Relaxed structures from a DFT study of interstitial O near the interface of amorphous HfO2 on amorphous InGaZn4O7

They can include metastable forms and reference structures, such as a clean host or a free molecule. Learned potentials proposed many of the starting structures, and made any amorphous part.

A periodic cell (Ga11Hf40In11O158Zn44, charge +2), relaxed in r2SCAN:
264
Lattice="11 0 0 0 11 0 0 0 26.5684" pbc="T T T"
O 4.392 8.604 0.137
O 10.944 7.107 0.551
O 2.942 6.468 0.679
In 1.459 2.503 0.847
O 6.758 8.946 0.937
O 9.712 9.482 0.876
Zn 7.349 7.099 1.125
Zn 0.145 10.774 1.05
O 6.192 5.535 1.312
Zn 5.949 1.771 1.407
O 1.882 9.966 1.395
O 1.278 4.46 1.476
Zn 2.865 8.355 1.466
O 5.194 10.967 1.511
In 7.996 10.486 1.604
O 10.865 1.549 2.022
Zn 4.44 6.007 1.961
Zn 3.337 0.052 2.11
Zn 10.177 7.92 2.176
O 7.806 1.426 2.317
O 2.646 1.843 2.451
O 5.43 3.224 2.543
Zn 5.53 9.137 2.541
O 8.925 4.113 2.642
Zn 6.956 4.349 2.68
Ga 9.312 2.347 2.772
O 8.434 7.246 2.774
O 4.244 7.783 2.866
Zn 1.497 5.17 3.21
O 3.484 5.389 3.584
O 0.139 6.511 3.625
O 7.066 9.94 3.577
Zn 1.004 1.829 3.704
In 3.758 3.196 3.71
O 10.274 9.174 3.895
O 4.029 10.562 3.96
In 9.088 5.696 4.093
Zn 5.82 0.253 4.353
O 1.747 3.508 4.417
O 9.979 1.873 4.507
O 2.211 8.36 4.522
Zn 8.24 8.692 4.464
O 7.134 4.861 4.585
Ga 3.623 7.019 4.597
Ga 0.431 7.96 4.742
Zn 10.169 10.938 4.714
O 5.06 2.061 5.001
O 1.304 0.295 5.068
Ga 2.771 10.028 5.126
Zn 6.421 3.34 5.452
O 8.317 7.18 5.648
O 5.089 7.365 5.665
O 10.096 4.955 5.833
Zn 1.084 4.676 5.882
Zn 6.58 6.137 6.049
Zn 9.605 3.065 6.098
O 8.928 10.38 6.1
O 2.421 6.103 6.162
O 6.044 10.846 6.349
Ga 1.225 1.349 6.619
O 0.142 7.941 6.554
Zn 4.715 1.298 6.744
O 7.81 2.414 6.712
Zn 5.417 8.978 6.673
O 5.437 4.512 6.827
O 3.324 9.484 6.84
Ga 7.721 0.496 6.923
O 0.504 2.993 6.906
Zn 3.776 5.304 7.328
In 9.539 6.566 7.296
O 2.895 1.126 7.379
Zn 10.243 9.568 7.361
Zn 2.046 7.693 7.487
O 0.163 0.293 7.701
O 7.723 5.496 7.921
O 6.434 8.347 8.263
In 6.654 3.647 8.383
Ga 2.703 10.456 8.425
O 5.28 2.032 8.465
O 7.732 0.289 8.739
Zn 0.74 3.892 8.689
O 10.768 5.57 8.706
O 3.594 6.921 8.661
O 9.448 8.388 8.738
O 2.714 4.151 8.763
O 1.52 9.079 8.839
Zn 3.371 2.355 9.18
Zn 4.711 8.368 9.334
Ga 0.293 0.94 9.433
In 6.845 6.489 9.512
O 4.25 10.244 9.543
Zn 5.767 0.599 9.653
O 2.102 0.774 9.823
O 10.777 2.626 9.805
In 7.758 9.373 9.764
O 5.471 4.911 9.979
In 3.457 5.553 10.256
In 10.981 8.952 10.3
Zn 8.321 1.359 10.412
O 7.409 3.111 10.383
Ga 10.324 5.895 10.431
O 10.137 10.901 10.364
O 8.472 6.13 10.847
O 6.137 8.022 10.761
O 4.196 2.033 10.999
O 6.939 -0.001 11.093
O 0.514 7.116 11.09
Zn 5.62 3.376 11.341
O 8.964 8.894 11.493
In 3.341 10.865 11.459
O 2.332 4.212 11.567
Zn 8.436 4.267 11.604
O 10.415 4.562 11.73
Zn 10.847 2.663 11.762
O 3.715 6.98 11.805
O 1.578 9.776 11.932
Zn 2.048 7.888 12.153
Zn 9.433 10.659 12.222
O 9.129 1.639 12.277
Zn 2.891 2.448 12.431
Ga 5.199 7.916 12.405
Zn 8.312 7.393 12.495
O 4.727 9.691 12.568
O 2.054 4.981 12.733
Zn 6.378 10.787 12.921
O 1.063 1.82 12.977
O 5.134 4.042 13.143
Zn 0.23 5.637 13.203
O 3.773 0.883 13.416
O 6.534 7.054 13.361
O 8.169 4.131 13.538
Zn 1.046 10.872 13.679
O 6.554 1.626 13.781
Ga 8.287 2.303 13.83
O 1.333 7.257 13.821
Zn 3.606 4.98 13.943
Zn 6.502 5.12 13.918
O 9.564 6.672 13.873
O 10.176 10.044 13.89
O 7.097 9.613 14.309
O 2.995 3.09 14.371
Zn 10.687 8.223 14.372
Zn 4.082 10.215 14.584
Hf 4.856 2.196 14.749
O 10.832 4.253 14.726
O 4.465 8.193 14.761
O 2.17 9.797 14.928
Hf 1.112 2.72 14.982
O 9.272 1.553 15.186
Hf 9.223 5.283 15.412
Hf 2.529 7.753 15.441
Hf 8.693 10.375 15.366
Hf 6.464 7.874 15.502
O 0.91 0.914 15.637
O 3.003 5.777 15.564
O 7.212 5.921 15.588
O 4.744 0.646 16.02
O 5.057 3.77 16.044
O 8.459 8.347 16.066
O 0.597 8.022 16.189
O 8.148 3.79 16.252
O 7.49 0.498 16.549
O 10.17 10.055 16.649
O 1.83 3.32 16.801
Hf 1.254 10.304 16.879
O 5.338 6.541 17.039
O 5.866 9.092 17.021
Hf 8.712 2.084 17.222
Hf 3.343 4.651 17.242
O 9.783 6.055 17.17
O 2.856 8.779 17.229
Hf 6.559 4.736 17.392
Hf 10.032 8.071 17.468
Hf 5.828 0.057 17.696
O 1.922 0.704 18.098
O 10.226 3.535 18.07
Hf 4.446 7.923 18.197
O 10.125 1.057 18.319
O 7.221 2.856 18.337
O 2.967 6.252 18.421
Hf 0.882 2.314 18.515
O 4.88 4.245 18.537
O 0.254 9.418 18.664
O 7.65 5.815 18.768
O 8.69 8.66 18.922
O 7.472 0.264 19.013
O 4.721 9.861 18.994
O 5.066 1.474 19.222
O 2.307 3.811 19.213
Hf 9.536 5.104 19.217
O 0.286 6.861 19.377
Hf 9.345 10.591 19.575
O 5.594 7.402 19.847
Hf 4.162 3.209 20.126
Hf 1.813 5.671 20.149
Hf 7.186 1.97 20.298
Hf 7.625 7.658 20.299
O 8.62 3.625 20.394
Hf 1.032 8.755 20.375
O 0.615 1.992 20.522
O 2.371 10.299 20.574
Hf 4.331 10.949 20.58
O 2.699 7.563 20.734
O 10.922 4.66 20.753
O 8.958 1.115 20.852
O 8.948 6.384 20.975
O 5.884 3.382 21.127
O 10.855 10.334 21.069
O 3.315 1.653 21.21
O 3.564 4.977 21.227
O 8.332 9.504 21.299
O 6.148 0.505 21.439
Hf 9.994 2.728 21.577
Hf 4.671 7.36 21.687
Hf 1.558 0.702 21.85
O 4.691 9.424 21.918
O 10.947 7.968 22.069
O 6.693 7.966 22.167
O 1.381 5.896 22.35
Hf 10.204 5.897 22.503
O 5.774 5.862 22.644
O 7.868 2.52 22.71
Hf 6.6 10.015 22.7
Hf 9.887 9.835 22.861
O 10.82 1.145 22.964
O 1.723 3.223 22.965
Hf 6.521 4.037 22.972
O 1.6 9.72 23.029
O 10.302 3.924 23.215
Hf 2.941 4.659 23.174
O 3.573 7.218 23.389
Hf 1.553 7.7 23.446
O 8.279 5.438 23.506
O 4.618 3.464 23.639
O 8.28 10.851 23.582
O 2.363 0.969 23.797
O 8.848 8.211 23.768
Hf 7.096 7.066 24.107
O 5.727 0.594 24.244
Hf 0.539 2.452 24.497
O 10.971 6.715 24.481
O 6.073 8.882 24.508
Hf 7.737 1.46 24.663
Hf 4.049 1.856 24.842
O 10.76 9.672 24.765
Zn 9.121 4.097 24.886
O 2.461 5.634 24.897
O 7.161 3.538 24.997
Hf 1.83 10.41 25.033
O 9.521 2.115 25.135
O 5.593 6.094 25.264
O 2.151 8.389 25.273
Hf 3.893 7.13 25.497
O 2.409 2.891 25.591
Hf 9.85 8.082 25.647
O 10.982 4.088 25.739
O 3.667 0.019 25.777
O 8.164 7.016 25.925
O 0.795 0.882 26.044
Hf 5.557 10.162 26.061
O 7.289 0.361 26.333
Zn 5.907 4.399 26.275
O 5.141 2.597 26.376
Hf 1.079 5.628 26.418

A periodic cell (Ga11Hf40In11O158Zn44), relaxed in r2SCAN:
264
Lattice="11 0 0 0 11 0 0 0 26.5684" pbc="T T T"
O 4.395 8.625 0.139
O 10.956 7.119 0.55
O 2.96 6.475 0.655
In 1.422 2.529 0.839
O 6.771 8.97 0.929
O 9.707 9.491 0.883
Zn 7.346 7.113 1.123
Zn 0.132 10.789 1.06
O 6.185 5.542 1.327
Zn 5.925 1.807 1.447
O 1.871 9.967 1.363
O 1.288 4.489 1.458
Zn 2.867 8.361 1.458
O 5.189 10.991 1.53
In 7.986 10.51 1.61
Zn 4.433 6.019 1.965
Zn 3.323 0.054 2.086
O 10.84 1.561 2.053
Zn 10.167 7.924 2.179
O 7.81 1.441 2.34
O 2.611 1.844 2.434
Zn 5.535 9.136 2.522
O 5.454 3.221 2.664
O 8.931 4.126 2.71
Zn 6.958 4.391 2.706
Ga 9.298 2.356 2.834
O 8.426 7.258 2.792
O 4.239 7.788 2.878
Zn 1.449 5.198 3.192
O 3.442 5.406 3.585
O 0.117 6.545 3.616
O 7.041 9.963 3.598
Zn 0.994 1.819 3.711
In 3.692 3.207 3.678
O 10.286 9.208 3.896
O 3.963 10.537 3.945
In 9.065 5.724 4.139
Zn 5.73 0.237 4.35
O 1.689 3.539 4.388
O 2.196 8.348 4.545
Zn 8.231 8.711 4.477
O 9.99 1.887 4.575
O 7.112 4.874 4.648
Ga 3.613 7.014 4.612
Ga 0.407 7.975 4.755
Zn 10.154 10.947 4.775
O 4.889 2.02 5.024
O 1.3 0.308 5.099
Ga 2.747 10.018 5.152
Zn 6.189 3.397 5.351
O 8.31 7.194 5.667
O 5.062 7.326 5.706
Zn 1.152 4.739 5.89
O 10.164 5.045 5.855
Zn 9.783 3.149 6.114
Zn 6.576 6.138 6.124
O 8.925 10.22 6.102
O 2.464 6.131 6.237
O 7.436 2.009 6.302
O 5.905 10.716 6.341
Ga 1.253 1.376 6.641
O 0.141 7.941 6.572
Zn 4.742 1.308 6.801
Zn 5.291 8.898 6.765
Ga 7.615 0.196 6.896
O 0.642 3.064 6.936
O 5.368 4.493 6.884
O 3.245 9.457 6.887
O 8.236 2.811 7.27
In 9.494 6.61 7.338
O 2.901 1.114 7.421
Zn 10.324 9.571 7.426
Zn 3.757 5.345 7.495
Zn 2.027 7.722 7.529
O 0.069 0.396 7.67
O 7.62 5.638 7.984
O 6.34 8.379 8.372
O 5.267 2.058 8.52
In 6.597 3.738 8.463
Ga 2.672 10.485 8.482
O 7.66 0.233 8.711
Zn 0.695 3.939 8.738
O 10.7 5.597 8.746
O 9.43 8.416 8.777
O 1.392 9.17 8.805
O 2.658 4.198 8.9
O 3.496 6.959 8.85
Zn 3.345 2.392 9.206
Ga 0.235 0.982 9.422
Zn 4.653 8.399 9.5
Zn 5.763 0.571 9.629
In 6.76 6.528 9.641
O 4.194 10.287 9.611
O 2.036 0.819 9.834
O 10.707 2.659 9.82
In 7.734 9.375 9.824
O 5.373 4.952 10.048
Zn 8.295 1.399 10.401
O 7.381 3.157 10.445
In 10.955 9 10.358
O 10.075 10.948 10.363
In 3.312 5.562 10.46
Ga 10.302 5.961 10.477
O 8.453 6.168 10.904
O 6.085 8.065 10.896
O 4.08 2.142 11.047
O 6.94 0.042 11.099
O 0.565 7.153 11.077
Zn 5.591 3.386 11.382
In 3.325 0.04 11.539
O 8.971 8.916 11.526
Zn 8.436 4.309 11.656
O 10.435 4.598 11.738
Zn 10.784 2.672 11.778
O 1.58 9.836 11.919
O 2.306 4.648 12.088
O 3.733 6.959 12.078
Zn 2.081 7.998 12.179
O 9.097 1.651 12.304
Zn 9.419 10.691 12.259
Zn 2.749 2.717 12.402
Zn 8.32 7.431 12.57
Ga 5.179 8.005 12.615
O 4.724 9.8 12.589
Zn 6.397 10.829 12.947
O 1.029 1.863 12.979
Zn 0.575 5.493 13.083
O 5.151 4.054 13.175
O 6.566 7.061 13.432
O 3.71 0.987 13.468
O 8.193 4.145 13.58
Zn 3.493 5.153 13.631
Zn 1.052 10.911 13.706
O 6.549 1.659 13.791
O 1.408 7.159 13.781
Ga 8.284 2.312 13.878
O 9.571 6.701 13.894
O 10.222 10.014 13.882
Zn 6.491 5.122 13.989
Zn 10.762 8.165 14.341
O 7.182 9.624 14.281
O 2.958 3.251 14.402
O 10.946 4.306 14.643
Zn 4.088 10.308 14.605
Hf 4.812 2.275 14.688
O 4.535 8.244 14.705
O 2.195 9.76 14.881
Hf 1.146 2.73 14.998
O 9.327 1.558 15.193
Hf 9.29 5.288 15.35
O 3.121 5.794 15.446
Hf 2.594 7.751 15.424
Hf 8.756 10.357 15.382
Hf 6.526 7.874 15.541
O 0.995 0.892 15.612
O 7.275 5.923 15.624
O 4.773 0.722 16.023
O 5.111 3.801 16.046
O 8.479 8.375 16.121
O 8.209 3.785 16.242
O 0.662 7.965 16.163
O 7.543 0.49 16.55
O 10.266 10.021 16.627
O 1.849 3.345 16.821
Hf 1.325 10.305 16.875
O 5.386 6.598 17.019
O 5.881 9.132 17.014
Hf 3.398 4.669 17.134
O 9.826 6.05 17.131
Hf 8.741 2.093 17.237
O 2.918 8.805 17.189
Hf 6.612 4.737 17.386
Hf 10.116 8.053 17.477
Hf 5.852 0.099 17.675
O 1.96 0.719 18.095
O 10.26 3.534 18.072
Hf 4.48 7.947 18.201
O 10.164 1.047 18.305
O 7.249 2.882 18.341
O 2.984 6.257 18.333
Hf 0.917 2.324 18.528
O 4.895 4.291 18.51
O 7.692 5.833 18.749
O 0.354 9.404 18.65
O 8.763 8.68 18.927
O 7.5 0.306 19.016
O 4.736 9.901 18.977
O 5.093 1.508 19.218
O 2.321 3.818 19.235
Hf 9.576 5.13 19.194
O 0.281 6.848 19.318
Hf 9.364 10.622 19.58
O 5.638 7.435 19.84
Hf 4.192 3.242 20.096
Hf 1.84 5.685 20.104
Hf 7.213 2.002 20.331
Hf 7.667 7.701 20.305
O 8.657 3.65 20.387
Hf 1.074 8.79 20.388
O 0.638 2.002 20.526
O 2.748 7.581 20.645
O 2.399 10.325 20.593
Hf 4.361 10.983 20.573
O 10.953 4.682 20.743
O 8.988 1.135 20.857
O 8.982 6.412 20.95
O 5.899 3.428 21.12
O 10.879 10.353 21.065
O 3.342 1.682 21.203
O 3.58 5.012 21.207
O 8.349 9.527 21.296
O 6.168 0.529 21.443
Hf 10.021 2.754 21.574
Hf 4.694 7.375 21.681
Hf 1.59 0.733 21.87
O 4.718 9.447 21.896
O 10.964 7.989 22.067
O 6.714 7.985 22.171
O 1.409 5.937 22.324
Hf 10.218 5.908 22.488
O 7.856 2.541 22.676
O 5.748 5.885 22.659
Hf 6.601 10.04 22.721
O 1.729 3.231 22.939
Hf 9.899 9.873 22.866
O 10.835 1.157 22.955
Hf 6.541 4.067 22.989
O 1.619 9.736 23.04
Hf 2.947 4.66 23.146
O 10.307 3.95 23.21
O 3.583 7.314 23.377
O 8.279 5.485 23.459
Hf 1.553 7.717 23.464
O 4.622 3.479 23.645
O 8.288 10.886 23.571
O 2.358 0.991 23.823
O 8.851 8.258 23.783
Hf 7.113 7.08 24.107
O 5.729 0.604 24.254
Hf 0.537 2.469 24.491
O 10.968 6.724 24.482
O 6.071 8.899 24.515
Hf 7.759 1.505 24.665
O 10.768 9.695 24.769
Hf 4.06 1.892 24.884
Zn 9.137 4.143 24.905
O 2.47 5.679 24.851
O 7.176 3.572 24.986
O 9.545 2.104 25.114
Hf 1.838 10.428 25.058
O 5.605 6.119 25.27
O 2.137 8.4 25.296
Hf 3.917 7.168 25.479
O 2.39 2.928 25.587
O 10.984 4.111 25.744
Hf 9.852 8.103 25.654
O 3.671 0.039 25.795
O 8.187 7.011 25.923
O 0.798 0.899 26.066
Hf 5.571 10.19 26.075
O 7.298 0.396 26.335
Zn 5.91 4.406 26.274
O 5.096 2.621 26.419
Hf 1.096 5.656 26.389

A periodic cell (Ga11Hf40In11O158Zn44, charge -2), relaxed in r2SCAN:
264
Lattice="11 0 0 0 11 0 0 0 26.5684" pbc="T T T"
O 4.37 8.601 0.129
O 10.937 7.081 0.555
O 2.942 6.446 0.659
In 1.407 2.484 0.844
O 6.749 8.939 0.925
O 9.694 9.451 0.879
Zn 7.344 7.086 1.137
Zn 0.123 10.754 1.057
O 6.178 5.517 1.302
Zn 5.913 1.772 1.426
O 1.86 9.931 1.385
O 1.272 4.452 1.46
Zn 2.869 8.332 1.486
O 5.167 10.963 1.508
In 7.975 10.475 1.604
O 10.818 1.532 1.993
Zn 4.433 5.974 1.97
Zn 3.309 0.029 2.106
Zn 10.147 7.864 2.191
O 7.784 1.399 2.345
O 2.59 1.811 2.451
Zn 5.521 9.109 2.545
O 5.4 3.215 2.572
O 8.903 4.058 2.72
Zn 6.935 4.344 2.688
O 8.428 7.18 2.795
Ga 9.287 2.29 2.881
O 4.238 7.741 2.873
Zn 1.456 5.123 3.217
O 3.445 5.359 3.577
O 7.051 9.91 3.583
Zn 0.956 1.798 3.724
In 3.709 3.164 3.703
O 0.104 6.432 3.687
O 10.306 9.117 3.869
O 4.006 10.48 3.93
In 9.046 5.62 4.188
Zn 5.768 0.237 4.344
O 1.708 3.488 4.413
O 10.056 1.782 4.533
O 2.21 8.292 4.537
Zn 8.235 8.661 4.476
O 7.037 4.896 4.59
Ga 3.609 6.943 4.638
Zn 10.189 10.877 4.703
Ga 0.424 7.906 4.759
O 4.941 2.015 5.004
O 1.335 0.235 5.096
Ga 2.779 9.968 5.141
Zn 6.332 3.324 5.383
O 8.338 7.155 5.661
O 5.077 7.294 5.69
Zn 1.053 4.639 5.91
O 10.049 4.875 5.954
O 8.943 10.246 6.059
O 2.462 6.025 6.225
Zn 6.574 6.087 6.15
O 7.656 2.187 6.301
O 5.973 10.752 6.302
Ga 1.269 1.33 6.624
O 0.161 7.916 6.571
Zn 9.535 3.016 6.666
Zn 5.39 8.911 6.686
Ga 7.689 0.384 6.793
Zn 4.785 1.32 6.801
O 5.485 4.419 6.948
O 3.315 9.408 6.854
O 0.613 2.987 6.976
In 9.525 6.564 7.333
O 2.942 1.083 7.367
Zn 10.296 9.581 7.372
Zn 3.818 5.237 7.478
Zn 2.035 7.632 7.533
O 0.154 0.341 7.72
O 7.693 5.56 7.937
In 6.952 3.487 8.335
O 6.38 8.242 8.274
Ga 2.761 10.416 8.436
O 5.327 2.022 8.544
O 8.934 2.763 8.546
O 7.654 0.114 8.609
Zn 0.732 3.942 8.725
O 9.472 8.397 8.729
O 10.799 5.627 8.754
O 3.504 6.916 8.805
O 1.499 9.083 8.832
O 2.722 4.179 8.85
Zn 3.391 2.374 9.189
Zn 4.689 8.34 9.369
Ga 0.382 0.996 9.451
O 4.326 10.235 9.548
Zn 5.895 0.507 9.581
In 6.716 6.382 9.563
In 7.744 9.295 9.723
O 2.187 0.679 9.779
Zn 8.445 1.565 10.062
O 0.405 2.667 10.096
O 5.273 5.024 10.168
In 10.959 9.008 10.291
O 10.162 10.988 10.338
In 3.257 5.556 10.436
Ga 10.296 5.944 10.465
O 7.244 3.181 10.568
O 8.44 6.165 10.847
O 6.142 8.029 10.79
O 7.121 0.046 11.074
O 3.973 2.203 11.092
O 0.542 7.164 11.086
Zn 5.507 3.429 11.361
In 3.408 0.065 11.479
O 8.992 8.903 11.45
Zn 8.393 4.298 11.632
O 10.386 4.626 11.776
Zn 10.812 2.711 11.905
O 1.641 9.886 11.914
O 2.25 4.707 12.129
O 3.725 6.989 12.071
Zn 2.096 8.034 12.091
Zn 9.217 10.76 12.101
O 9.115 1.753 12.231
Ga 5.212 8.035 12.433
Zn 2.673 2.751 12.451
Zn 8.29 7.424 12.478
O 4.774 9.816 12.499
Zn 6.396 10.885 12.875
Zn 0.551 5.614 13.055
O 1 1.866 13.225
O 5.126 4.103 13.196
O 6.508 7.134 13.414
O 3.763 0.997 13.474
Zn 0.994 10.89 13.539
O 8.183 4.218 13.604
Zn 3.504 5.238 13.59
O 1.361 7.337 13.731
O 6.545 1.69 13.761
Ga 8.266 2.368 13.784
O 10.144 10.118 13.776
O 9.532 6.773 13.855
Zn 6.465 5.172 14.005
Zn 10.684 8.275 14.278
O 7.13 9.695 14.284
O 2.971 3.288 14.435
Hf 4.828 2.344 14.668
O 10.977 4.443 14.688
Zn 4.054 10.418 14.653
O 4.455 8.454 14.779
O 2.047 10.07 15.013
O 9.251 1.601 15.136
Hf 1.144 2.885 15.113
Hf 9.262 5.381 15.332
Hf 8.733 10.448 15.328
O 3.11 5.973 15.367
Hf 2.519 7.911 15.372
Hf 6.489 7.976 15.489
O 7.252 6.019 15.627
O 5.184 3.906 15.993
O 4.79 0.829 16.059
O 0.594 7.976 16.107
O 8.451 8.449 16.082
O 0.746 1.371 16.277
O 8.238 3.871 16.261
O 7.573 0.512 16.606
O 10.263 10.094 16.55
O 1.97 3.595 16.874
O 5.286 6.586 17.001
O 5.88 9.154 17.029
Hf 1.281 10.448 16.992
Hf 3.516 4.888 17.06
O 9.781 6.116 17.141
Hf 8.8 2.143 17.196
O 2.845 8.853 17.2
Hf 6.631 4.748 17.382
Hf 10.063 8.128 17.412
Hf 5.856 0.139 17.694
O 10.28 3.571 18.056
Hf 4.442 7.997 18.176
O 2.095 0.704 18.289
O 7.261 2.856 18.301
O 10.107 1.057 18.367
Hf 0.972 2.335 18.406
O 2.988 6.308 18.396
O 4.9 4.296 18.492
O 0.311 9.43 18.625
O 7.666 5.857 18.762
O 8.739 8.683 18.919
O 4.698 9.932 18.958
O 7.427 0.259 19.082
O 5.091 1.529 19.229
Hf 9.568 5.153 19.186
O 2.264 3.789 19.354
O 0.287 6.864 19.354
Hf 9.312 10.634 19.599
O 5.593 7.458 19.821
Hf 4.16 3.247 20.069
Hf 1.814 5.665 20.138
Hf 7.178 2.003 20.331
Hf 7.633 7.696 20.288
O 8.64 3.644 20.358
Hf 1.022 8.758 20.377
O 0.601 1.988 20.474
O 2.371 10.286 20.618
Hf 4.322 10.98 20.572
O 10.913 4.694 20.744
O 2.684 7.579 20.73
O 8.94 1.13 20.887
O 8.951 6.413 20.948
O 5.871 3.433 21.112
O 10.84 10.329 21.058
O 3.319 1.677 21.195
O 3.591 5.046 21.216
O 8.316 9.512 21.304
O 6.122 0.531 21.457
Hf 10.021 2.745 21.53
Hf 4.664 7.346 21.67
Hf 1.551 0.737 21.818
O 4.692 9.431 21.883
O 10.933 7.961 22.059
O 6.684 7.968 22.159
O 1.381 5.895 22.336
Hf 10.181 5.893 22.493
O 7.805 2.524 22.674
O 5.738 5.873 22.655
Hf 6.572 10.027 22.709
O 10.816 1.151 22.931
O 1.718 3.219 22.935
Hf 9.88 9.847 22.869
Hf 6.513 4.05 22.99
O 1.554 9.71 23.036
Hf 2.937 4.647 23.146
O 10.283 3.924 23.188
O 3.571 7.275 23.383
Hf 1.542 7.692 23.438
O 8.26 5.467 23.455
O 4.603 3.456 23.638
O 8.267 10.864 23.567
O 2.333 0.964 23.79
O 8.835 8.228 23.776
Hf 7.086 7.065 24.1
O 5.71 0.575 24.245
Hf 0.519 2.442 24.477
O 10.957 6.709 24.473
O 6.058 8.88 24.507
Hf 7.734 1.484 24.656
O 10.727 9.681 24.778
Hf 4.034 1.856 24.862
Zn 9.122 4.115 24.892
O 2.457 5.637 24.861
O 7.166 3.558 24.988
Hf 1.811 10.403 25.029
O 9.525 2.078 25.094
O 5.581 6.094 25.257
O 2.115 8.374 25.275
Hf 3.89 7.137 25.486
O 2.37 2.886 25.587
O 10.967 4.09 25.724
Hf 9.836 8.074 25.654
O 3.647 0.002 25.766
O 8.166 6.992 25.917
O 0.781 0.864 26.041
Hf 5.55 10.163 26.075
O 7.283 0.368 26.326
Zn 5.892 4.374 26.275
O 5.09 2.577 26.378
Hf 1.083 5.619 26.4
